Relaxed point defects in Tl4Zr2Si3O12 (R-3c)

Each is one defect in a periodic cell, named by the atoms that it adds and removes. Nearby atoms may have rearranged, and its site needn't be the most stable one. Unless it was free, the lattice is the bulk crystal's, which may come from another functional.

Si in place of one O atom (O47Si13Tl16Zr8, charge -1, atomic moments summing to 0.5 μB), loosely relaxed in r2SCAN:
84
Lattice="-9.4988 0 0 -4.7494 -8.2262 0 -4.7494 -2.7421 15.7082" pbc="T T T"
Zr -4.803 -2.642 0.293
O -8.262 -6.796 0.703
O -10.935 -5.206 0.697
O -8.534 -3.859 0.788
Tl -10.997 -2.33 1.288
O -4.08 -1.038 1.503
Si -13.251 -7.034 1.628
O -3.584 -3.881 1.638
O -6.369 -2.812 1.787
Tl -6.035 -5.585 1.861
Si -12.047 -5.151 1.887
Si -8.156 -7.843 1.957
Si -7.945 -3.166 2.148
O -6.636 -8.175 2.434
O -8.698 -1.804 2.637
Tl -11.202 -8.436 2.705
O -8.898 -7.093 3.215
O -11.117 -4.977 3.239
O -8.128 -4.243 3.368
Zr -14.482 -8.425 3.758
Tl -4.507 -2.586 3.81
Zr -9.446 -5.476 4.33
O -10.847 -1.656 4.614
O -5.631 -6.667 4.655
O -12.715 -8.432 4.878
Tl -12.733 -5.343 5.355
O -10.584 -6.95 5.536
O -10.297 -4.002 5.73
O -7.848 -5.658 5.771
Si -6.223 -5.84 5.947
Tl -7.85 -2.902 5.942
Tl -8.144 -8.298 5.974
Si -11.535 -8.211 6.015
Si -10.968 -2.528 5.984
O -5.598 -4.341 6.198
O -5.801 -1.281 6.241
O -3.053 -2.724 6.338
O -5.824 -6.812 7.203
O -10.221 -1.641 7.154
O -12.41 -7.905 7.36
Zr -4.797 -2.806 7.523
Tl -9.824 -5.599 7.851
Zr -14.26 -8.223 8.236
O -8.855 -9.317 8.498
O -13.219 -4.277 8.482
O -6.58 -2.936 8.561
O -13.35 -9.681 9.533
O -16.055 -8.331 9.478
O -13.549 -6.687 9.621
Tl -6.471 -5.59 9.658
Si -8.169 -8.52 9.757
Si -12.919 -5.179 9.811
Tl -10.999 -2.756 9.769
Si -7.605 -2.729 9.825
O -8.787 -7.018 10.019
O -8.592 -4.024 10.05
Tl -11.247 -8.097 10.059
O -11.328 -5.369 10.204
O -8.496 -9.476 11.04
O -13.648 -4.293 10.988
O -6.621 -2.505 11.117
Zr -9.43 -5.455 11.41
Tl -14.605 -8.303 11.829
Zr -4.788 -2.651 12.101
O -7.613 -5.753 12.293
O -10.067 -3.761 12.436
O -10.415 -6.875 12.507
Tl -12.81 -5.555 13.115
O -5.746 -4.166 13.341
O -12.424 -2.809 13.274
O -10.224 -9.367 13.438
Si -6.688 -5.49 13.618
Si -10.81 -7.87 13.745
Si -10.837 -3.011 13.677
O -12.428 -8.055 13.94
Tl -7.728 -2.571 13.923
O -15.142 -6.705 13.993
O -14.968 -9.774 14.106
Tl -7.855 -8.483 14.357
O -7.811 -5.284 14.817
O -10.68 -4.053 14.938
O -10.23 -7.108 15.076
Zr -14.029 -8.088 15.332
Tl -13.421 -3.689 15.539

Si in place of one O atom (O47Si13Tl16Zr8, charge -3, atomic moments summing to 0.4 μB), loosely relaxed in r2SCAN:
84
Lattice="-9.4988 0 0 -4.7494 -8.2262 0 -4.7494 -2.7421 15.7082" pbc="T T T"
Tl -5.439 -7.872 0.028
Zr -4.803 -2.645 0.267
O -8.595 -3.735 0.577
O -8.274 -6.765 0.704
O -10.871 -5.152 0.734
Tl -10.967 -2.357 1.217
O -4.054 -1.023 1.429
O -3.558 -3.939 1.528
O -6.409 -2.861 1.633
Si -12.904 -7.254 1.7
Si -8.166 -7.834 1.94
Si -12.028 -5.198 1.893
Si -7.987 -3.172 1.98
Tl -5.757 -5.477 2.339
O -6.666 -8.15 2.517
O -8.704 -1.854 2.623
Tl -6.306 -0.53 2.934
O -8.273 -4.325 3.123
O -8.962 -7.094 3.17
O -11.16 -4.941 3.279
Zr -14.408 -8.459 3.745
Tl -4.434 -2.822 3.821
Zr -9.478 -5.476 4.28
O -10.737 -1.705 4.655
O -5.553 -6.749 4.753
O -12.753 -8.45 5.007
Tl -7.645 -2.918 5.412
Tl -8.187 -8.435 5.548
Tl -12.713 -5.329 5.457
O -10.56 -6.977 5.553
O -7.808 -5.704 5.677
O -10.171 -4.016 5.785
Si -6.208 -5.892 5.994
Si -10.859 -2.548 6.037
Si -11.533 -8.197 6.09
O -5.584 -4.397 6.281
O -5.826 -1.272 6.37
O -2.93 -2.747 6.466
O -10.081 -1.646 7.173
O -5.87 -6.835 7.283
O -12.371 -7.823 7.442
Zr -4.796 -2.793 7.546
Tl -9.578 -5.689 7.775
Zr -14.232 -8.222 8.262
O -8.831 -9.325 8.533
O -6.593 -2.964 8.525
O -13.318 -4.266 8.605
O -16.011 -8.354 9.506
O -13.312 -9.68 9.564
Tl -10.991 -2.786 9.587
O -13.529 -6.71 9.688
Si -8.124 -8.546 9.785
Tl -6.442 -5.601 9.784
Si -7.576 -2.745 9.803
Si -12.89 -5.206 9.871
Tl -11.19 -8.122 10.013
O -8.585 -4.019 10.049
O -8.748 -7.056 10.086
O -11.268 -5.39 10.065
O -8.391 -9.55 11.045
O -13.49 -4.383 11.148
O -6.539 -2.571 11.063
Zr -9.519 -5.406 11.378
Tl -14.531 -8.317 11.844
Zr -4.703 -2.701 12.117
O -7.713 -5.707 12.292
O -10.599 -6.779 12.406
O -10.224 -3.717 12.38
O -10.225 -9.271 13.26
O -5.75 -4.208 13.296
O -12.505 -2.767 13.393
Si -10.869 -7.811 13.64
Si -6.724 -5.506 13.581
Tl -7.806 -2.588 13.569
Si -10.911 -2.995 13.703
Tl -12.862 -5.364 13.813
O -12.474 -8.066 13.87
O -15.219 -6.762 13.907
O -15.016 -9.764 14.12
Tl -7.893 -8.485 14.46
O -7.797 -5.256 14.8
O -10.248 -7.064 14.948
O -10.621 -4.053 14.903
Zr -14.038 -8.163 15.306

Tl in place of one O atom (O47Si12Tl17Zr8, charge +1), loosely relaxed in r2SCAN:
84
Lattice="-9.4988 0 0 -4.7494 -8.2262 0 -4.7494 -2.7421 15.7082" pbc="T T T"
Zr -4.773 -2.704 0.357
Tl -12.32 -8.317 0.538
O -8.487 -6.92 0.788
O -11.292 -5.774 0.795
O -8.87 -3.849 0.79
O -6.544 -2.85 1.624
O -3.772 -4.248 1.733
O -4.089 -1.191 1.693
Tl -6.175 -5.455 1.789
Tl -11.175 -2.666 1.811
Si -8.12 -3.078 2.041
Si -8.305 -7.922 2.056
Si -12.27 -5.511 2.096
O -6.694 -8.123 2.425
O -13.235 -6.799 2.516
O -8.765 -1.604 2.469
Tl -11.215 -8.48 3.243
O -11.233 -5.233 3.336
O -8.312 -4.095 3.309
O -8.922 -7.169 3.363
Zr -14.573 -8.215 3.535
Tl -4.579 -2.875 3.985
Zr -9.426 -5.437 4.377
O -5.503 -6.625 4.701
O -10.6 -1.438 4.683
O -7.728 -5.549 5.674
O -10.216 -3.903 5.665
O -10.351 -6.874 5.81
Tl -12.556 -5.41 5.831
Tl -7.769 -2.745 5.863
Si -11.291 -8.241 5.972
Si -6.129 -5.773 5.964
Si -10.884 -2.434 5.958
Tl -8.004 -8.21 6.214
O -5.481 -4.282 6.172
O -2.985 -2.661 6.227
O -5.549 -1.255 6.414
O -12.492 -8.043 7.088
O -10.192 -1.643 7.213
O -5.773 -6.713 7.264
Zr -4.684 -2.821 7.582
Tl -9.366 -5.371 7.888
Zr -14.222 -8.213 8.218
O -13.113 -4.292 8.534
O -6.544 -3.055 8.472
O -8.67 -9.434 8.654
O -13.217 -9.699 9.517
O -15.907 -8.343 9.574
Tl -11.062 -8.134 9.603
O -13.398 -6.736 9.57
Si -12.772 -5.237 9.827
Tl -10.86 -2.787 9.752
Si -7.492 -2.772 9.778
Si -8.007 -8.577 9.887
Tl -6.353 -5.626 9.99
O -11.167 -5.442 10.096
O -8.66 -7.09 10.153
O -8.452 -4.042 10.189
O -6.384 -2.525 10.98
O -13.444 -4.431 11.093
O -8.291 -9.527 11.189
Zr -9.508 -5.566 11.438
Tl -14.232 -8.126 11.769
Zr -4.629 -2.777 12.081
O -10.177 -3.814 12.345
O -10.64 -6.918 12.489
O -7.759 -5.762 12.534
Tl -7.915 -2.554 13.1
O -10.274 -9.402 13.413
O -5.754 -4.213 13.397
O -12.45 -2.907 13.36
Si -10.845 -3.089 13.637
Tl -7.859 -8.396 13.814
Si -10.908 -7.913 13.766
Si -6.726 -5.502 13.776
Tl -12.869 -5.495 13.925
O -15.017 -9.836 14.077
O -12.498 -8.147 14.144
O -15.238 -6.776 14.124
O -10.487 -4.128 14.871
O -10.179 -7.155 15.038
O -7.699 -5.215 15.069
Zr -14.269 -8.279 15.412
Tl -10.594 -10.916 15.474

Tl in place of one O atom (O47Si12Tl17Zr8, charge +3), loosely relaxed in r2SCAN:
84
Lattice="-9.4988 0 0 -4.7494 -8.2262 0 -4.7494 -2.7421 15.7082" pbc="T T T"
Zr -4.817 -2.702 0.331
Tl -12.356 -8.266 0.462
O -8.419 -6.914 0.698
O -8.895 -3.823 0.769
O -11.231 -5.85 0.872
O -6.571 -2.782 1.642
O -3.781 -4.309 1.665
O -4.346 -1.086 1.732
Tl -6.185 -5.413 1.847
Tl -11.201 -2.669 1.785
Si -8.382 -7.869 2.011
Si -8.157 -3.037 2.006
Si -12.263 -5.537 2.123
O -6.802 -8.147 2.432
O -8.794 -1.557 2.414
O -13.163 -6.868 2.541
O -9.079 -7.088 3.256
O -8.356 -4.047 3.284
O -11.299 -5.121 3.389
Tl -6.309 -0.594 3.376
Zr -14.629 -8.199 3.471
Tl -4.29 -3.043 4.007
Zr -9.453 -5.37 4.337
O -5.482 -6.608 4.658
O -10.572 -1.425 4.687
O -7.709 -5.519 5.62
O -10.167 -3.887 5.689
O -10.341 -6.903 5.78
Tl -7.732 -2.777 5.795
Si -6.109 -5.752 5.922
Tl -12.531 -5.417 6.009
Si -10.842 -2.423 5.972
O -5.447 -4.259 6.13
Tl -7.858 -8.205 6.173
O -2.942 -2.663 6.27
O -5.511 -1.299 6.331
Si -11.049 -8.169 6.401
O -12.479 -8.078 7.035
O -5.748 -6.699 7.221
O -10.162 -1.612 7.214
Zr -4.664 -2.849 7.624
Tl -9.252 -5.35 7.966
Zr -14.275 -8.205 8.275
O -6.566 -3.066 8.413
O -8.776 -9.366 8.616
O -13.129 -4.277 8.566
O -13.217 -9.692 9.484
O -15.969 -8.32 9.508
O -13.393 -6.727 9.55
Si -7.498 -2.771 9.73
Si -12.77 -5.236 9.849
Tl -10.886 -2.765 9.764
Si -8.068 -8.551 9.858
Tl -11.131 -8.132 10.027
Tl -6.35 -5.616 10.124
O -11.16 -5.419 10.077
O -8.69 -7.059 10.165
O -8.465 -4.038 10.151
O -6.381 -2.569 10.938
O -13.437 -4.436 11.12
O -8.324 -9.522 11.154
Zr -9.525 -5.509 11.447
Tl -14.342 -8.113 11.836
Zr -4.65 -2.773 12.088
O -10.228 -3.755 12.308
O -10.672 -6.88 12.478
O -7.813 -5.701 12.584
Tl -7.944 -2.538 13.039
O -10.32 -9.371 13.382
O -5.785 -4.171 13.417
O -12.493 -2.868 13.404
Si -10.876 -3.058 13.626
Si -10.955 -7.885 13.749
Tl -7.905 -8.356 13.778
Si -6.76 -5.448 13.817
Tl -12.897 -5.473 13.906
O -15.041 -9.808 14.067
O -12.549 -8.12 14.094
O -15.298 -6.743 14.156
O -10.501 -4.122 14.835
O -10.241 -7.128 15.033
O -7.719 -5.122 15.12
Zr -14.288 -8.262 15.39
Tl -10.653 -10.844 15.467

Tl in place of one O atom (O47Si12Tl17Zr8, charge -1), loosely relaxed in r2SCAN:
84
Lattice="-9.4988 0 0 -4.7494 -8.2262 0 -4.7494 -2.7421 15.7082" pbc="T T T"
Zr -4.733 -2.702 0.327
O -11.322 -5.767 0.713
O -8.537 -6.887 0.799
O -8.958 -3.848 0.803
Tl -7.345 -0.162 0.785
O -6.59 -2.897 1.506
O -3.763 -4.237 1.586
O -4.03 -1.182 1.642
Tl -6.174 -5.473 1.666
Si -8.27 -7.911 2.035
Si -12.288 -5.502 2.016
Si -8.132 -3.122 2.034
Tl -11.21 -2.627 2
O -6.648 -8.082 2.405
O -13.32 -6.712 2.462
O -8.748 -1.676 2.56
O -11.197 -5.253 3.223
O -8.273 -4.185 3.27
O -8.907 -7.204 3.363
Tl -6.323 -0.629 3.428
Zr -14.507 -8.151 3.561
Tl -4.477 -2.97 4.003
Zr -9.455 -5.481 4.345
O -5.557 -6.586 4.712
O -10.623 -1.352 4.709
Tl -12.641 -5.386 5.53
O -10.255 -3.851 5.582
Tl -7.72 -2.687 5.644
O -7.778 -5.535 5.693
O -10.373 -6.824 5.813
Si -11.392 -8.149 6.028
Si -6.183 -5.757 5.994
Si -10.894 -2.387 5.959
Tl -8.087 -8.205 6.224
O -5.535 -4.269 6.226
O -2.987 -2.591 6.299
O -10.403 -9.372 6.598
O -12.519 -7.912 7.22
O -10.17 -1.625 7.219
O -5.837 -6.71 7.282
Zr -4.734 -2.785 7.593
Tl -9.456 -5.221 7.819
Zr -14.252 -8.19 8.249
O -13.153 -4.277 8.523
O -6.542 -3.033 8.556
O -8.674 -9.422 8.691
O -13.248 -9.679 9.547
O -15.931 -8.314 9.618
Tl -11.081 -8.115 9.586
O -13.447 -6.703 9.616
Si -12.807 -5.205 9.82
Tl -10.912 -2.754 9.762
Si -7.525 -2.748 9.832
Si -8.033 -8.544 9.913
Tl -6.379 -5.599 9.997
O -8.688 -7.053 10.135
O -11.2 -5.416 10.08
O -8.493 -4.03 10.178
O -13.46 -4.372 11.076
O -6.455 -2.507 11.061
O -8.331 -9.481 11.218
Zr -9.533 -5.526 11.42
Tl -14.159 -8.162 11.802
Zr -4.668 -2.757 12.096
O -10.201 -3.769 12.3
O -10.679 -6.893 12.448
O -7.783 -5.753 12.517
O -12.463 -2.892 13.346
O -10.294 -9.371 13.395
O -5.733 -4.244 13.365
Tl -7.867 -2.564 13.416
Si -10.859 -3.068 13.611
Si -10.928 -7.883 13.729
Si -6.722 -5.516 13.742
Tl -7.887 -8.416 13.88
O -15.036 -9.813 14.05
O -12.512 -8.108 14.135
O -15.238 -6.797 14.061
Tl -12.882 -5.415 14.105
O -10.432 -4.118 14.811
O -10.181 -7.116 14.977
O -7.669 -5.245 15.051
Zr -14.298 -8.263 15.399
Tl -5.584 -2.777 15.549

Tl in place of one O atom (O47Si12Tl17Zr8, charge -3), loosely relaxed in r2SCAN:
84
Lattice="-9.4988 0 0 -4.7494 -8.2262 0 -4.7494 -2.7421 15.7082" pbc="T T T"
Tl -13.972 -8.012 0.18
Zr -4.826 -2.681 0.238
O -11.187 -5.784 0.486
O -8.265 -6.9 0.563
O -8.75 -3.938 0.715
Tl -11.08 -2.478 1.235
O -3.575 -4.113 1.253
O -3.99 -1.108 1.461
O -6.498 -2.864 1.562
Si -8.071 -7.892 1.849
Si -12.229 -5.477 1.752
Tl -5.793 -5.511 2.047
Si -8.055 -3.158 1.983
Tl -11.273 -8.32 2.339
O -6.5 -8.181 2.281
O -8.754 -1.724 2.412
O -11.005 -5.146 2.887
O -8.791 -7.127 3.097
O -8.289 -4.161 3.243
Zr -14.46 -8.537 3.699
Tl -4.806 -2.259 3.778
Zr -9.509 -5.527 4.169
Tl -13.147 -4.921 4.416
O -12.637 -8.572 4.635
O -5.51 -6.826 4.698
O -10.747 -1.595 4.7
O -10.586 -7.06 5.369
O -7.747 -5.735 5.488
O -10.261 -4 5.552
Tl -7.719 -3.045 5.641
Si -11.563 -8.297 5.843
Tl -8.235 -8.337 5.761
Si -6.18 -5.954 5.936
Si -10.922 -2.573 6.012
O -5.817 -1.297 6.309
O -5.571 -4.483 6.353
O -2.983 -2.744 6.448
Tl -11.994 -5.479 7.001
O -12.587 -8.073 7.117
O -5.937 -6.954 7.205
O -10.14 -1.769 7.205
Zr -4.823 -2.789 7.562
Tl -9.042 -5.419 7.845
Zr -14.314 -8.303 8.226
O -8.827 -9.344 8.549
O -6.618 -2.896 8.569
O -13.366 -4.103 8.814
O -16.032 -8.373 9.519
Tl -11.138 -7.988 9.462
O -13.506 -6.654 9.513
O -13.317 -9.619 9.616
Tl -6.478 -5.592 9.682
Si -8.138 -8.57 9.819
Tl -10.943 -2.803 9.78
Si -7.578 -2.68 9.873
Si -12.936 -5.18 9.99
O -8.755 -7.073 10.113
O -8.561 -3.958 10.204
O -11.329 -5.358 10.264
O -8.441 -9.548 11.092
O -6.522 -2.465 11.102
O -13.615 -4.497 11.3
Zr -9.538 -5.504 11.431
Tl -14.382 -8.031 11.789
Zr -4.761 -2.712 12.16
O -7.653 -5.758 12.299
O -10.554 -6.949 12.402
O -10.228 -3.854 12.469
O -5.785 -4.144 13.395
O -12.507 -2.77 13.399
O -10.313 -9.389 13.453
Si -6.738 -5.455 13.619
Tl -7.847 -2.586 13.587
Si -10.945 -7.886 13.676
Si -10.908 -3 13.692
O -15.007 -9.735 13.909
O -12.562 -8.07 13.877
Tl -7.893 -8.308 13.965
O -15.253 -6.697 14.064
Tl -12.907 -5.337 14.055
O -7.882 -5.184 14.762
O -10.341 -7.047 14.942
O -10.634 -3.925 15.006
Zr -14.162 -8.267 15.301

Tl in place of one O atom (O47Si12Tl17Zr8, charge +2, atomic moments summing to 0.5 μB), loosely relaxed in r2SCAN:
84
Lattice="-9.4988 0 0 -4.7494 -8.2262 0 -4.7494 -2.7421 15.7082" pbc="T T T"
Zr -4.805 -2.693 0.349
Tl -12.353 -8.283 0.486
O -8.449 -6.915 0.728
O -11.266 -5.81 0.839
O -8.887 -3.833 0.786
O -6.564 -2.806 1.632
O -3.783 -4.269 1.704
O -4.219 -1.136 1.701
Tl -6.186 -5.426 1.829
Tl -11.197 -2.658 1.789
Si -8.347 -7.892 2.023
Si -8.142 -3.05 2.03
Si -12.271 -5.512 2.116
O -6.752 -8.13 2.417
O -8.785 -1.572 2.445
O -13.198 -6.829 2.532
O -9.015 -7.124 3.292
O -8.336 -4.062 3.303
Tl -11.2 -8.569 3.367
O -11.266 -5.171 3.368
Zr -14.622 -8.201 3.502
Tl -4.457 -2.904 4.006
Zr -9.44 -5.405 4.364
O -5.494 -6.616 4.683
O -10.599 -1.426 4.683
O -7.717 -5.528 5.649
O -10.187 -3.886 5.678
O -10.331 -6.877 5.798
Tl -7.741 -2.757 5.82
Si -6.118 -5.758 5.946
Tl -12.54 -5.401 5.93
Si -10.864 -2.421 5.966
Si -11.195 -8.216 6.11
O -5.464 -4.265 6.149
Tl -7.941 -8.199 6.249
O -2.962 -2.658 6.26
O -5.514 -1.276 6.377
O -12.465 -8.048 7.086
O -5.749 -6.694 7.246
O -10.169 -1.618 7.209
Zr -4.684 -2.825 7.606
Tl -9.336 -5.391 7.928
Zr -14.225 -8.203 8.24
O -6.569 -3.069 8.438
O -13.135 -4.281 8.556
O -8.733 -9.402 8.651
O -13.226 -9.701 9.504
O -15.939 -8.329 9.533
O -13.4 -6.727 9.572
Tl -10.88 -2.769 9.734
Si -12.774 -5.232 9.841
Si -7.503 -2.776 9.752
Si -8.036 -8.559 9.878
Tl -11.109 -8.138 9.907
Tl -6.352 -5.621 10.04
O -11.166 -5.424 10.087
O -8.675 -7.07 10.162
O -8.469 -4.042 10.172
O -6.384 -2.562 10.956
O -13.439 -4.427 11.113
O -8.303 -9.518 11.181
Zr -9.516 -5.523 11.442
Tl -14.317 -8.118 11.804
Zr -4.642 -2.771 12.087
O -10.212 -3.771 12.325
O -10.659 -6.883 12.488
O -7.786 -5.724 12.557
Tl -7.935 -2.537 13.066
O -10.307 -9.376 13.389
O -5.773 -4.184 13.412
O -12.481 -2.88 13.392
Si -10.868 -3.064 13.632
Tl -7.892 -8.367 13.807
Si -10.938 -7.889 13.756
Si -6.747 -5.467 13.797
Tl -12.885 -5.48 13.912
O -15.035 -9.813 14.072
O -12.532 -8.124 14.113
O -15.273 -6.752 14.142
O -10.502 -4.117 14.853
O -10.218 -7.139 15.039
O -7.716 -5.163 15.093
Zr -14.281 -8.263 15.398
Tl -10.622 -10.864 15.467

Tl in place of one O atom (O47Si12Tl17Zr8, charge -2, atomic moments summing to 0.4 μB), loosely relaxed in r2SCAN:
84
Lattice="-9.4988 0 0 -4.7494 -8.2262 0 -4.7494 -2.7421 15.7082" pbc="T T T"
Tl -14 -7.961 0.138
Zr -4.82 -2.674 0.243
O -11.214 -5.733 0.466
O -8.281 -6.908 0.565
O -8.733 -3.931 0.724
Tl -11.05 -2.464 1.145
O -3.563 -4.046 1.312
O -3.971 -1.122 1.489
O -6.481 -2.852 1.6
Si -12.214 -5.42 1.76
Si -8.066 -7.892 1.853
Si -8.049 -3.138 1.99
Tl -5.823 -5.485 2.084
Tl -11.268 -8.251 2.297
O -6.488 -8.169 2.268
O -8.753 -1.69 2.367
O -10.99 -5.116 2.889
O -8.781 -7.121 3.102
O -8.27 -4.115 3.275
Zr -14.466 -8.551 3.687
Tl -4.854 -2.281 3.76
Zr -9.49 -5.515 4.175
Tl -13.125 -4.963 4.473
O -12.625 -8.596 4.608
O -5.493 -6.811 4.677
O -10.778 -1.612 4.665
O -10.582 -7.066 5.364
O -7.746 -5.738 5.484
O -10.278 -4.008 5.555
Si -11.563 -8.307 5.826
Tl -8.239 -8.331 5.806
Tl -7.779 -3.04 5.782
Si -6.177 -5.955 5.923
Si -10.952 -2.58 5.988
O -5.573 -4.481 6.334
O -5.821 -1.315 6.284
O -3.021 -2.76 6.391
O -12.59 -8.084 7.099
Tl -11.953 -5.507 7.05
O -5.936 -6.959 7.187
O -10.179 -1.772 7.186
Zr -4.826 -2.804 7.559
Tl -9.017 -5.475 7.888
Zr -14.321 -8.308 8.211
O -8.832 -9.346 8.539
O -6.628 -2.913 8.557
O -13.363 -4.106 8.818
O -16.035 -8.375 9.513
Tl -11.15 -8.006 9.487
O -13.507 -6.663 9.507
O -13.323 -9.633 9.596
Tl -6.467 -5.603 9.722
Si -8.142 -8.576 9.813
Tl -10.951 -2.806 9.781
Si -7.585 -2.694 9.864
Si -12.942 -5.189 9.995
O -8.763 -7.082 10.118
O -8.575 -3.969 10.192
O -11.338 -5.368 10.287
O -8.44 -9.559 11.086
O -6.526 -2.479 11.093
O -13.629 -4.513 11.307
Zr -9.545 -5.501 11.445
Tl -14.346 -8.073 11.77
Zr -4.767 -2.718 12.156
O -7.636 -5.737 12.285
O -10.536 -6.949 12.441
O -10.236 -3.859 12.489
O -5.775 -4.128 13.43
O -12.516 -2.772 13.412
O -10.302 -9.401 13.478
Si -6.73 -5.445 13.612
Tl -7.861 -2.581 13.566
Si -10.928 -7.896 13.709
Si -10.916 -2.997 13.71
Tl -7.857 -8.291 13.84
O -15.015 -9.732 13.921
O -12.548 -8.071 13.898
Tl -12.878 -5.37 13.977
O -15.237 -6.685 14.05
O -7.892 -5.19 14.746
O -10.316 -7.079 14.987
O -10.645 -3.915 15.032
Zr -14.162 -8.258 15.305
